Relaxed surfaces of Ge4SeS3 (P-1)

Miller indices refer to the conventional cell with roughly a = 5.9 Å, b = 5.9 Å, c = 11.6 Å, alpha = 101.6°, beta = 101.3°, gamma = 102.0°. A slab's termination, or an adsorbate's site, needn't be the most stable one. Unless it was free, the lattice is the bulk crystal's, which may come from another functional.

A (-112) slab (24 Ge, 18 S and 6 Se atoms), relaxed in r2SCAN+rVV10:
48
Lattice="7.3095 0 0 -3.6385 13.9352 0 0 0 22.6898" pbc="T T F"
S -0.888 13.695 7.037
S 2.745 13.676 7.04
Se 0.908 2.785 7.15
S 4.573 2.766 7.314
Ge -0.892 11.253 7.471
Ge 2.746 11.254 7.482
Ge -0.959 4.002 8.349
Ge 2.786 3.992 8.345
Ge 4.503 6.703 8.263
Ge 0.917 0.551 8.404
Ge 4.563 0.575 8.418
Ge 0.982 6.67 8.379
Se -0.899 8.31 8.626
S 2.734 8.205 8.694
S -2.728 11.478 9.069
S 0.926 11.481 9.086
S 2.72 2.663 10.359
S 6.419 2.663 10.362
Se 4.571 5.775 10.718
Ge 4.625 9.702 10.733
S 0.924 5.831 10.794
Ge 0.881 9.71 10.752
Ge -0.902 13.351 10.918
Ge 2.76 13.454 10.911
Ge 4.567 3.359 11.779
Ge 0.919 3.461 11.771
Ge -0.864 7.102 11.937
S -0.907 10.982 11.896
Ge 2.701 7.11 11.957
Se 2.755 11.038 11.971
S 0.935 0.214 12.331
S 4.546 0.214 12.328
S -0.909 5.332 13.604
S 2.745 5.335 13.621
S 4.593 8.608 13.996
Se 0.916 8.503 14.064
Ge 2.738 2.326 14.286
Ge 6.402 2.303 14.272
Ge -0.965 10.143 14.31
Ge -2.769 12.821 14.344
Ge 0.976 12.81 14.341
Ge 2.823 10.11 14.427
Ge 0.909 5.56 15.219
Ge 4.58 5.559 15.208
S 6.392 0.111 15.376
Se 2.747 0.092 15.54
S 4.582 3.137 15.65
S 0.905 3.118 15.653
